Relaxed structures from a DFT study of interstitial H in amorphous In-Ga-Zn oxide (In:Ga:Zn = 1:2:1)

They can include metastable forms and reference structures, such as a clean host or a free molecule. Learned potentials proposed many of the starting structures, and made any amorphous part.

A periodic cell (Ga36HIn18O99Zn18, charge +1), relaxed in r2SCAN:
172
Lattice="13.0226 0 0 0 13.0226 0 0 0 13.0226" pbc="T T T"
Ga 3.964 2.757 0.007
O 2.587 4.016 0.004
O 5.127 4.587 0.01
O 11.028 12.949 0.112
Zn 7.091 1.529 0.27
O 0.919 12.194 0.263
O 2.152 6.636 0.431
O 6.514 9.192 0.465
Ga 6.007 7.42 0.61
Zn 9.019 6.882 0.704
O 4.062 11.157 0.772
O 10.91 2.883 0.866
O 7.383 3.559 0.902
Ga 10.895 9.12 0.988
O 6 0.032 1.067
Zn 2.217 11.062 1.2
O 1.45 9.336 1.405
O 8.63 1.203 1.543
O 9.866 5.363 1.638
O 11.933 7.628 1.57
In 12.328 12.159 1.592
O 9.28 8.537 1.728
O 4.526 2.559 1.776
In 5.93 10.839 1.777
In 1.383 5.613 1.98
In 9.149 3.186 2.089
In 5.776 4.399 2.092
O 11.677 10.326 2.099
O 5.716 6.572 2.237
O 8.047 11.357 2.198
Zn 12.396 2.869 2.33
Ga 11.391 6.09 2.407
O 12.658 4.768 2.532
O 1.328 2.22 2.576
Zn 5.044 0.67 2.674
Zn 0.206 8.629 2.706
Ga 8.203 0.053 2.871
Ga 3.061 2.718 2.935
Ga 8.463 9.676 2.928
O 12.195 0.831 2.959
O 2.948 4.591 2.952
O 1.013 11.885 3.077
O 6.707 9.223 3.182
O 1.12 7.003 3.492
Ga 1.031 0.697 3.58
O 10.655 3.03 3.626
O 5.136 11.736 3.552
Ga 5.66 7.823 3.666
O 4.05 8.714 3.724
O 6.763 0.81 3.819
O 3.501 1.172 3.846
O 8.024 3.943 3.785
H 2.968 4.971 3.882
O 5.269 3.801 4.025
O 9.604 0.056 4.12
O 11.062 6.431 4.243
Ga 10.937 1.318 4.286
Zn 3.764 10.612 4.303
O 9.485 9.765 4.445
Ga 0.333 10.816 4.513
O 12.571 9.117 4.553
Zn 10.755 8.386 4.688
In 9.658 4.821 4.767
In 2.533 7.838 4.807
In 6.777 2.656 5.004
O 5.931 6.739 5.116
O 1.996 10.149 5.069
Ga 5.951 12.457 5.129
Zn 12.906 5.98 5.209
Ga 4.995 5.158 5.256
O 1.207 0.786 5.392
O 3.219 5.55 5.36
O 0.625 4.191 5.512
In 9.719 11.539 5.497
O 12.142 11.693 5.572
O 7.486 11.669 5.784
In 3.267 0.824 5.945
O 11.605 1.321 5.973
O 4.075 11.869 5.969
O 8.909 6.297 6.127
O 5.618 1.022 6.194
O 1.087 7.218 6.172
Zn 12.25 3.147 6.322
O 10.395 3.773 6.328
Ga 2.216 4.28 6.377
Ga 12.892 0.055 6.632
O 8.04 2.107 6.562
O 3.302 2.809 6.643
O 6.006 4.404 6.614
O 3.616 8.559 6.631
Zn 12.833 8.651 6.61
Zn 7.098 6.138 6.673
O 10.848 8.598 6.879
O 11.864 6.069 7.121
In 2.661 10.604 7.106
Ga 10.237 6.797 7.299
Ga 9.439 2.879 7.533
Zn 7.169 10.921 7.546
O 10.161 11.542 7.541
O 1.466 12.41 7.519
Ga 6.957 0.997 7.606
Zn 4.866 3.24 7.761
Ga 5.008 8.464 7.841
In 2.183 7.329 7.945
O 1.07 9.346 7.923
O 2.151 5.133 8.053
O 6.453 7.345 8.083
O 8.377 9.487 8.07
O 12.494 3.31 8.213
Ga 10.178 9.803 8.164
O 5.435 10.23 8.154
O 12.241 0.314 8.484
O 7.343 12.544 8.566
O 9.438 1.438 8.7
O 6.108 2.077 8.799
In 12.88 5.253 8.793
Ga 10.444 12.944 8.784
O 9.184 4.027 8.977
O 9.262 6.87 8.958
Ga 7.826 8.057 9.039
O 3.834 7.852 9.107
O 2.896 11.041 9.218
Ga 1.334 12.16 9.358
O 0.769 7.029 9.464
O 4.093 3.479 9.597
In 12.839 2.039 9.74
Ga 4.625 10.849 9.736
Ga 2.672 4.582 9.799
O 10.904 9.343 9.792
Ga 9.695 5.402 10.064
In 0.79 9.018 10.065
O 1.035 3.872 10.33
O 11.465 5.772 10.268
O 0.315 10.995 10.347
O 1.283 0.648 10.443
Ga 5.565 2.747 10.41
O 10.177 12.155 10.411
Zn 7.043 12.745 10.425
In 8.952 2.582 10.524
O 5.111 12.375 10.609
O 7.022 3.755 10.833
O 3.223 5.96 10.844
O 8.021 8.624 10.811
O 5.219 9.429 10.805
O 11.046 2.19 10.945
Ga 3.925 7.924 10.933
Zn 11.593 11.014 10.94
Ga 9.837 8.819 11.207
O 2.443 8.9 11.441
O 8.114 0.98 11.623
O 9.236 4.596 11.705
Ga 6.768 9.687 11.743
Ga 12.056 6.722 11.759
O 7.473 11.357 11.819
O 5.336 1.903 12.039
O 12.938 8.299 11.955
O 10.312 7.378 12.238
Ga 1.366 0.65 12.321
Zn 0.785 3.913 12.259
In 9.261 12.234 12.33
Ga 7.152 4.654 12.397
O 10.373 10.151 12.444
O 4.595 7.264 12.529
Ga 11.425 1.649 12.645
Ga 3.565 5.644 12.617
In 4.591 12.776 12.552
O 0.21 2.037 12.657
O 12.528 5.28 12.795
O 3.028 1.091 12.89
Zn 10.74 4.562 12.919
O 7.373 6.408 12.902
Ga 1.545 8.311 12.94

A periodic cell (Ga36HIn18O99Zn18, charge +1), relaxed in HSE06:
172
Lattice="13.0226 0 0 0 13.0226 0 0 0 13.0226" pbc="T T T"
O 11.01 12.957 0.128
Zn 7.114 1.532 0.277
O 0.913 12.204 0.26
O 2.154 6.61 0.422
O 6.487 9.204 0.459
Ga 6 7.426 0.601
Zn 9.022 6.879 0.727
O 4.081 11.177 0.774
O 10.903 2.882 0.876
O 7.385 3.582 0.925
Ga 10.875 9.117 0.979
O 6.006 0.042 1.064
Zn 2.225 11.041 1.13
O 1.454 9.33 1.358
O 8.623 1.237 1.58
O 11.909 7.632 1.575
In 12.327 12.15 1.58
O 9.882 5.366 1.656
O 9.263 8.557 1.725
O 4.502 2.569 1.758
In 5.929 10.847 1.79
In 1.428 5.657 2.027
In 9.156 3.202 2.113
In 5.743 4.408 2.061
O 11.686 10.319 2.066
O 5.692 6.58 2.225
O 8.027 11.365 2.234
Zn 12.396 2.888 2.341
Ga 11.413 6.088 2.417
O 12.699 4.791 2.496
O 1.314 2.191 2.596
Zn 5.067 0.686 2.678
Zn 0.194 8.66 2.672
Ga 8.211 0.063 2.882
O 12.177 0.808 2.948
Ga 3.042 2.699 2.918
Ga 8.451 9.681 2.938
O 2.943 4.567 2.972
O 0.983 11.875 3.081
O 6.7 9.217 3.171
O 1.163 7.079 3.459
Ga 0.983 0.675 3.589
O 10.691 3.033 3.625
O 5.147 11.744 3.561
Ga 5.649 7.824 3.658
O 4.053 8.724 3.749
O 6.776 0.82 3.831
O 8.083 3.924 3.829
O 3.55 1.204 3.854
H 2.977 4.945 3.903
O 5.329 3.825 4
O 9.6 0.065 4.142
Ga 10.941 1.318 4.28
O 11.074 6.417 4.255
Zn 3.782 10.616 4.334
O 9.485 9.769 4.445
O 12.573 9.128 4.549
Ga 0.331 10.823 4.523
Zn 10.766 8.395 4.693
In 9.681 4.822 4.796
In 2.515 7.879 4.811
In 6.796 2.664 5.001
O 5.929 6.739 5.101
O 1.99 10.156 5.083
Ga 5.969 12.469 5.12
Ga 5.002 5.156 5.239
O 3.224 5.517 5.344
Zn 12.861 5.959 5.314
O 1.234 0.737 5.387
O 0.62 4.185 5.543
In 9.699 11.538 5.495
O 12.139 11.68 5.587
O 7.484 11.66 5.781
In 3.286 0.83 5.919
O 11.648 1.315 5.945
O 4.061 11.876 5.979
O 8.916 6.286 6.14
O 5.621 1.014 6.187
O 1.081 7.224 6.165
O 10.383 3.737 6.333
Zn 12.246 3.131 6.357
Ga 2.223 4.27 6.377
Ga 12.897 0.039 6.633
O 8.012 2.119 6.586
O 5.995 4.406 6.604
O 3.606 8.561 6.634
Zn 12.847 8.681 6.606
O 3.291 2.791 6.656
Zn 7.089 6.15 6.661
O 10.854 8.592 6.89
In 2.652 10.617 7.112
O 11.84 6.047 7.151
Ga 10.228 6.806 7.317
Ga 9.41 2.882 7.548
O 10.145 11.54 7.53
O 1.437 12.382 7.536
Ga 6.927 1.003 7.611
Zn 7.161 10.926 7.55
Zn 4.856 3.252 7.765
Ga 4.998 8.47 7.84
In 2.187 7.32 7.928
O 1.09 9.338 7.927
O 2.163 5.134 8.044
O 6.446 7.358 8.073
O 8.368 9.483 8.068
O 12.49 3.319 8.242
Ga 10.162 9.803 8.155
O 5.43 10.228 8.158
O 12.226 0.333 8.468
O 7.332 12.555 8.562
O 9.441 1.442 8.711
O 6.077 2.07 8.806
In 12.878 5.251 8.816
Ga 10.442 12.948 8.765
O 9.176 4.02 8.994
O 9.239 6.862 8.96
Ga 7.814 8.058 9.037
O 3.829 7.845 9.097
O 2.908 11.059 9.214
O 0.776 7.026 9.431
Ga 1.334 12.147 9.367
O 4.108 3.513 9.606
In 12.824 2.032 9.741
Ga 4.625 10.846 9.739
Ga 2.669 4.59 9.792
O 10.864 9.337 9.785
Ga 9.686 5.402 10.066
In 0.824 8.997 10.058
O 11.447 5.806 10.249
O 1.039 3.874 10.321
O 0.324 10.962 10.332
O 1.249 0.638 10.443
Ga 5.57 2.764 10.412
O 10.213 12.156 10.391
Zn 7.043 12.743 10.427
In 8.968 2.58 10.535
O 5.123 12.35 10.636
O 3.218 5.968 10.835
O 8.005 8.617 10.809
O 5.221 9.423 10.796
O 7.038 3.741 10.855
Ga 3.932 7.913 10.92
Zn 11.597 10.968 10.908
O 11.049 2.185 10.961
Ga 9.813 8.817 11.208
O 2.452 8.884 11.433
O 8.134 0.977 11.625
O 9.238 4.603 11.705
Ga 6.762 9.692 11.742
Ga 12.034 6.724 11.757
O 7.512 11.341 11.796
O 12.954 8.274 11.926
O 5.336 1.908 12.03
Ga 1.359 0.656 12.317
Zn 0.786 3.921 12.253
O 10.307 7.396 12.251
In 9.291 12.228 12.277
Ga 7.162 4.658 12.408
O 10.372 10.147 12.431
O 4.601 7.253 12.512
Ga 3.571 5.635 12.597
In 4.603 12.784 12.559
Ga 11.426 1.65 12.662
O 0.209 2.038 12.661
O 12.507 5.275 12.759
O 3.031 1.078 12.857
Zn 10.733 4.559 12.933
O 7.375 6.41 12.92
Ga 1.548 8.279 12.92
Ga 3.959 2.743 13.01
O 2.605 4.003 12.978
O 5.136 4.594 13.021

A periodic cell (Ga36HIn18O99Zn18, net moment 1 μB), relaxed in r2SCAN:
172
Lattice="13.0226 0 0 0 13.0226 0 0 0 13.0226" pbc="T T T"
Ga 3.89 2.647 0.08
O 0.866 12.152 0.224
O 10.954 12.969 0.169
Zn 7.067 1.558 0.316
O 2.158 6.565 0.374
O 6.447 9.215 0.434
Ga 5.98 7.435 0.565
Zn 9.006 6.875 0.752
O 4.061 11.141 0.813
O 10.903 2.916 0.939
O 7.303 3.606 1.012
Ga 10.796 9.172 0.968
O 6.02 13.018 1.084
Zn 2.194 11.068 1.169
O 1.51 9.293 1.286
O 11.893 7.672 1.441
O 8.611 1.26 1.561
In 12.324 12.236 1.611
O 9.905 5.402 1.7
O 9.217 8.569 1.732
O 4.477 2.464 1.836
In 5.945 10.845 1.811
O 11.668 10.373 1.996
In 9.112 3.235 2.144
In 5.495 4.465 2.11
In 1.632 5.607 2.098
O 5.652 6.652 2.198
O 8.051 11.36 2.275
Zn 12.459 2.943 2.365
Ga 11.486 6.139 2.368
O 12.792 4.855 2.532
Zn 0.157 8.735 2.505
O 1.386 2.36 2.577
O 3.348 4.714 2.644
Zn 5.003 0.682 2.681
Ga 8.202 0.087 2.873
O 12.27 0.899 2.957
Ga 8.456 9.67 3.013
O 1.034 11.937 3.027
Ga 3.105 2.899 3.169
O 6.684 9.228 3.222
Ga 1.224 0.767 3.53
O 1.127 7.053 3.463
O 5.192 11.801 3.58
O 10.713 3.09 3.655
Ga 5.561 7.848 3.651
O 3.995 8.823 3.737
O 6.776 0.868 3.831
O 3.359 1.058 3.832
O 8.085 3.977 3.874
O 9.637 0.11 4.09
O 5.252 3.752 4.093
O 11.171 6.48 4.229
Ga 10.997 1.351 4.263
O 12.703 9.184 4.317
Zn 3.828 10.717 4.354
O 9.561 9.77 4.468
Ga 0.302 10.895 4.474
H 2.617 3.38 4.702
In 9.738 4.896 4.736
In 2.293 8.204 4.749
Zn 10.974 8.497 4.796
Zn 0.062 6.029 4.955
In 6.831 2.712 5.056
O 5.825 6.707 5.063
O 1.997 10.337 5.052
Ga 6.019 12.541 5.136
Ga 4.889 5.125 5.282
O 1.161 0.829 5.375
In 9.748 11.587 5.465
O 12.094 11.774 5.504
O 0.553 4.27 5.632
O 7.528 11.694 5.776
In 3.215 0.758 5.99
O 11.554 1.374 6.005
O 3.274 5.577 5.962
O 4.099 11.87 6.031
O 8.864 6.34 6.069
O 1.072 7.265 6.147
O 5.682 1.052 6.237
Zn 12.198 3.189 6.352
O 10.399 3.942 6.396
Ga 2.227 4.048 6.356
Ga 12.876 0.098 6.594
O 8.113 2.138 6.603
O 6.003 4.373 6.615
Zn 7.043 6.131 6.584
O 3.539 8.632 6.61
O 3.258 2.61 6.929
O 10.831 8.58 6.895
In 2.562 10.602 7.114
O 11.832 6.218 7.27
Ga 10.124 6.802 7.298
Zn 12.773 8.036 7.372
Zn 7.169 10.962 7.538
O 10.155 11.559 7.521
O 1.488 12.476 7.501
Ga 7.019 1.038 7.637
Ga 9.509 2.925 7.573
In 2.5 6.875 7.663
Zn 4.907 3.204 7.813
Ga 4.989 8.534 7.764
O 0.781 9.596 7.875
O 6.436 7.405 7.964
O 1.981 4.846 8.138
O 8.352 9.512 8.063
Ga 10.158 9.821 8.129
O 5.42 10.277 8.134
O 12.253 3.297 8.283
O 12.265 0.265 8.486
O 7.394 12.566 8.578
O 9.502 1.47 8.733
In 12.886 5.2 8.83
Ga 10.44 12.937 8.775
O 6.175 2.078 8.88
O 9.162 4.051 9.012
O 9.189 6.863 8.963
O 0.801 7.173 8.986
O 3.867 7.743 8.996
Ga 7.772 8.073 9.002
O 2.806 10.957 9.23
Ga 1.204 12.187 9.32
O 4.112 3.442 9.666
Ga 4.565 10.843 9.712
In 12.742 2.025 9.777
O 10.836 9.323 9.763
Ga 2.604 4.405 9.881
In 1.025 9.054 9.946
Ga 9.713 5.426 10.085
O 11.483 5.876 10.243
O 1.222 0.659 10.436
O 0.908 3.824 10.383
O 0.334 10.97 10.38
O 10.228 12.145 10.401
Zn 6.997 12.765 10.421
Ga 5.573 2.719 10.492
In 8.928 2.611 10.561
O 5.066 12.352 10.599
O 5.208 9.395 10.72
O 3.088 5.933 10.766
Ga 3.968 7.835 10.822
O 7.956 8.605 10.787
O 7.013 3.744 10.927
Zn 11.595 10.91 10.9
O 11.004 2.189 11.022
Ga 9.768 8.8 11.169
O 2.543 8.856 11.387
O 8.086 0.98 11.629
O 9.259 4.606 11.705
Ga 6.721 9.695 11.71
Ga 12.01 6.745 11.811
O 0.03 8.22 11.768
O 7.454 11.353 11.78
O 5.322 1.857 12.107
O 10.268 7.394 12.232
Ga 1.323 0.618 12.307
Zn 0.709 3.888 12.341
In 9.256 12.235 12.271
O 4.657 7.159 12.383
O 10.312 10.144 12.396
Ga 7.043 4.654 12.494
Ga 3.541 5.581 12.527
In 4.608 12.727 12.573
Ga 11.38 1.661 12.727
O 0.178 1.998 12.726
O 2.602 3.914 12.772
O 12.465 5.275 12.8
Ga 1.588 8.237 12.845
O 2.998 0.988 12.88
O 7.374 6.413 12.923
O 5.094 4.564 13.006
Zn 10.695 4.559 12.954

A periodic cell (Ga36HIn18O99Zn18, net moment 1 μB), relaxed in HSE06:
172
Lattice="13.0226 0 0 0 13.0226 0 0 0 13.0226" pbc="T T T"
O 11.032 12.977 0.132
Zn 7.085 1.563 0.287
O 0.93 12.178 0.257
O 2.163 6.561 0.446
O 6.476 9.21 0.444
Ga 6.006 7.432 0.559
Zn 9.021 6.9 0.711
O 4.102 11.161 0.8
O 10.884 2.905 0.897
O 7.304 3.608 0.973
Ga 10.836 9.226 1.03
O 6.039 0.003 1.063
Zn 2.243 11.02 1.11
O 1.476 9.3 1.321
O 8.641 1.267 1.533
O 11.886 7.701 1.487
In 12.384 12.244 1.617
O 4.522 2.451 1.739
O 9.902 5.403 1.659
O 9.238 8.581 1.716
In 5.949 10.837 1.815
In 9.104 3.249 2.111
In 5.525 4.464 2.061
O 11.619 10.46 2.064
In 1.652 5.592 2.156
O 5.675 6.628 2.18
Zn 12.402 2.974 2.314
Ga 11.463 6.138 2.348
O 8.04 11.352 2.262
O 12.789 4.872 2.52
Zn 0.209 8.659 2.593
Zn 5.041 0.663 2.654
O 3.345 4.655 2.69
Ga 8.259 0.073 2.821
O 12.315 0.955 2.907
Ga 8.46 9.668 2.995
O 1.354 2.567 3.07
Ga 3.214 2.846 3.057
O 1.018 11.976 3.128
O 6.695 9.223 3.204
O 1.163 7.04 3.513
O 10.699 3.092 3.626
Ga 5.601 7.829 3.631
O 5.182 11.776 3.609
Ga 1.145 0.787 3.663
O 6.833 0.854 3.79
O 3.437 1.141 3.825
O 4.031 8.768 3.775
O 8.09 3.956 3.858
O 9.68 0.069 4.042
O 5.236 3.682 4.026
Ga 10.989 1.346 4.194
O 11.131 6.442 4.217
O 12.619 9.149 4.34
Zn 3.811 10.661 4.414
O 9.517 9.757 4.481
Ga 0.319 10.819 4.508
H 0.87 3.649 4.582
In 9.727 4.854 4.762
Zn 10.898 8.472 4.79
In 2.446 8.007 4.856
In 6.819 2.702 4.998
Zn 12.996 6.143 4.979
O 5.879 6.657 5.004
Ga 6.148 12.527 5.036
O 1.978 10.167 5.079
Ga 4.894 5.103 5.185
O 0.663 4.135 5.413
In 9.82 11.57 5.447
O 1.236 0.784 5.492
O 12.115 11.711 5.545
O 3.216 5.576 5.609
O 7.593 11.691 5.762
In 3.322 0.785 5.941
O 11.617 1.318 5.89
O 8.88 6.278 6.102
O 3.955 11.83 6.074
O 5.637 0.952 6.162
O 1.08 7.168 6.204
Zn 12.141 3.104 6.356
O 10.356 3.812 6.393
Ga 2.277 4.25 6.466
O 5.982 4.385 6.546
Ga 12.868 0.05 6.642
O 8 2.111 6.589
Zn 7.03 6.143 6.564
O 3.31 2.757 6.672
O 3.602 8.566 6.657
O 10.841 8.548 6.931
In 2.549 10.616 7.136
O 11.825 6.107 7.199
Ga 10.146 6.758 7.315
Zn 12.74 8.064 7.343
Zn 7.204 10.949 7.516
O 10.148 11.552 7.524
Ga 6.91 0.993 7.61
Ga 9.343 2.917 7.565
O 1.33 12.335 7.604
Zn 4.878 3.288 7.77
Ga 5.022 8.509 7.821
In 2.321 7.223 7.907
O 6.456 7.374 7.999
O 1.128 9.303 7.987
O 8.364 9.486 8.05
O 12.78 3.292 8.101
O 2.095 5.071 8.12
Ga 10.153 9.816 8.139
O 5.481 10.248 8.165
O 12.145 0.4 8.438
O 7.363 12.562 8.562
O 9.425 1.483 8.739
O 6.059 2.071 8.794
In 12.868 5.208 8.83
Ga 10.383 12.956 8.767
O 9.18 4.051 9.013
O 9.211 6.862 8.974
Ga 7.795 8.066 9.014
O 3.905 7.807 9.102
O 0.626 7.118 9.18
O 2.906 11.069 9.256
Ga 1.333 12.137 9.428
O 4.098 3.508 9.616
In 12.798 2.029 9.691
Ga 4.646 10.89 9.713
O 10.851 9.346 9.771
Ga 2.617 4.503 9.873
Ga 9.663 5.434 10.111
In 0.907 9.014 10.074
O 11.452 5.752 10.25
Ga 5.563 2.746 10.419
O 0.949 3.845 10.365
O 0.325 10.959 10.396
O 10.2 12.171 10.401
Zn 7.071 12.762 10.43
O 1.205 0.652 10.467
In 8.973 2.612 10.571
O 5.143 12.387 10.614
O 3.062 5.989 10.809
O 7.981 8.636 10.783
O 5.212 9.473 10.803
O 7.008 3.754 10.861
Ga 3.972 7.954 10.915
Zn 11.577 10.962 10.901
O 11.098 2.225 10.976
Ga 9.796 8.807 11.187
O 2.482 8.875 11.459
O 8.134 1 11.63
O 9.221 4.566 11.709
Ga 6.767 9.72 11.736
Ga 11.997 6.701 11.763
O 7.521 11.363 11.8
O 13.004 8.195 11.86
O 5.337 1.88 12.031
O 10.239 7.311 12.137
Ga 1.346 0.649 12.332
Zn 0.73 3.905 12.311
In 9.295 12.262 12.303
Ga 7.067 4.649 12.441
O 4.632 7.197 12.438
O 10.36 10.122 12.417
Ga 3.535 5.609 12.543
In 4.632 12.748 12.56
Ga 11.438 1.674 12.688
O 0.229 2.023 12.846
O 2.613 3.934 12.8
O 12.462 5.268 12.788
O 3.034 1.018 12.85
Zn 10.691 4.559 12.935
O 7.378 6.408 12.893
Ga 1.552 8.206 12.912
Ga 3.937 2.684 13.012
O 5.1 4.579 12.972

A periodic cell (Ga36HIn18O99Zn18, charge -1), relaxed in r2SCAN:
172
Lattice="13.0226 0 0 0 13.0226 0 0 0 13.0226" pbc="T T T"
Ga 3.875 2.635 0.1
O 0.861 12.161 0.234
O 10.955 12.973 0.167
Zn 7.059 1.558 0.324
O 2.137 6.562 0.373
O 6.452 9.215 0.433
Ga 5.983 7.433 0.563
Zn 9.02 6.88 0.729
O 4.05 11.133 0.822
O 10.896 2.914 0.928
O 7.306 3.609 1.012
Ga 10.807 9.189 0.986
O 6.011 13.013 1.093
Zn 2.18 11.067 1.183
O 1.481 9.295 1.271
O 11.886 7.683 1.447
O 8.601 1.258 1.568
In 12.321 12.246 1.621
O 9.907 5.407 1.688
O 9.216 8.575 1.717
In 5.94 10.841 1.816
O 4.472 2.461 1.852
O 11.63 10.405 2.025
In 9.119 3.234 2.14
In 5.487 4.464 2.108
In 1.634 5.617 2.123
O 5.676 6.651 2.198
O 8.049 11.364 2.271
Zn 12.474 2.935 2.364
Ga 11.489 6.14 2.369
O 12.785 4.849 2.468
Zn 0.179 8.695 2.528
O 1.392 2.36 2.571
O 3.359 4.721 2.607
Zn 4.977 0.673 2.692
Ga 8.19 0.088 2.883
O 12.273 0.898 2.959
Ga 8.459 9.674 3.003
O 1.039 11.927 3.024
Ga 3.091 2.917 3.207
O 6.692 9.225 3.22
Ga 1.26 0.762 3.522
O 1.111 7.058 3.474
O 10.724 3.09 3.644
O 5.193 11.781 3.586
Ga 5.576 7.84 3.653
O 4.006 8.81 3.732
O 6.761 0.862 3.838
O 3.334 1.019 3.826
O 8.096 3.962 3.875
O 9.634 0.117 4.091
O 5.28 3.769 4.091
O 11.158 6.481 4.221
Ga 11.004 1.354 4.265
O 12.679 9.188 4.315
Zn 3.819 10.71 4.359
O 9.548 9.776 4.468
Ga 0.304 10.886 4.47
H 2.722 3.385 4.724
In 9.742 4.888 4.739
In 2.322 8.171 4.757
Zn 10.958 8.499 4.794
O 1.997 10.318 5.047
In 6.832 2.706 5.06
Zn 13.015 6.045 5.096
O 5.843 6.704 5.067
Ga 5.995 12.534 5.152
Ga 4.896 5.125 5.29
O 1.145 0.832 5.365
In 9.752 11.594 5.463
O 12.1 11.765 5.507
O 0.543 4.267 5.648
O 7.523 11.701 5.776
In 3.189 0.758 6.009
O 11.542 1.357 6.012
O 3.287 5.589 5.966
O 4.101 11.871 6.033
O 8.87 6.336 6.069
O 5.674 1.055 6.245
O 1.097 7.288 6.156
Ga 2.24 4.03 6.304
Zn 12.198 3.177 6.36
O 10.384 3.905 6.379
Ga 12.882 0.096 6.594
O 8.105 2.127 6.611
O 6.003 4.365 6.627
Zn 7.053 6.117 6.594
O 3.558 8.644 6.614
O 10.823 8.59 6.887
O 3.23 2.589 6.978
In 2.548 10.601 7.122
O 11.848 6.204 7.184
Ga 10.151 6.801 7.283
Zn 12.796 8.127 7.346
Zn 7.178 10.965 7.537
O 10.15 11.565 7.521
O 1.513 12.518 7.5
Ga 7.006 1.037 7.644
Ga 9.508 2.913 7.575
In 2.493 6.875 7.676
Zn 4.885 3.19 7.821
Ga 4.997 8.533 7.77
O 0.795 9.679 7.91
O 6.447 7.403 7.965
O 1.991 4.84 8.124
O 8.359 9.518 8.067
Ga 10.164 9.824 8.126
O 5.444 10.27 8.151
O 12.213 3.301 8.295
O 12.268 0.257 8.486
O 7.386 12.565 8.584
O 9.496 1.463 8.741
In 12.894 5.216 8.764
Ga 10.447 12.938 8.778
O 6.164 2.069 8.895
O 9.202 6.863 8.945
O 9.136 4.046 9.002
O 0.803 7.168 8.988
O 3.883 7.734 8.999
Ga 7.787 8.071 8.995
O 2.834 10.995 9.233
Ga 1.21 12.174 9.315
O 4.118 3.46 9.681
Ga 4.579 10.847 9.719
In 12.757 2.033 9.77
O 10.845 9.333 9.76
Ga 2.6 4.415 9.871
In 1.01 9.06 9.929
Ga 9.718 5.418 10.065
O 11.485 5.874 10.186
O 1.226 0.66 10.43
O 0.912 3.821 10.371
O 0.364 10.989 10.437
O 10.229 12.135 10.4
Zn 7.005 12.771 10.429
Ga 5.566 2.722 10.505
In 8.931 2.613 10.564
O 5.082 12.352 10.617
O 5.203 9.397 10.735
O 3.092 5.935 10.773
Ga 3.955 7.829 10.827
O 7.965 8.607 10.781
O 7.015 3.738 10.938
Zn 11.613 10.917 10.9
O 11.005 2.173 11.011
Ga 9.78 8.802 11.167
O 2.529 8.852 11.38
O 8.09 0.98 11.637
O 9.274 4.598 11.688
Ga 6.727 9.691 11.707
Ga 12.011 6.736 11.753
O 0.01 8.225 11.757
O 7.467 11.346 11.779
O 5.316 1.859 12.122
O 10.263 7.364 12.19
Ga 1.316 0.612 12.298
Zn 0.714 3.892 12.328
In 9.263 12.232 12.272
O 4.642 7.169 12.4
O 10.325 10.136 12.399
Ga 7.031 4.656 12.499
Ga 3.532 5.58 12.537
In 4.601 12.721 12.583
Ga 11.383 1.664 12.718
O 0.18 2 12.721
O 2.606 3.906 12.758
O 12.462 5.277 12.752
Ga 1.567 8.232 12.833
O 2.99 0.978 12.883
O 7.378 6.418 12.908
O 5.098 4.575 13.006
Zn 10.701 4.564 12.951
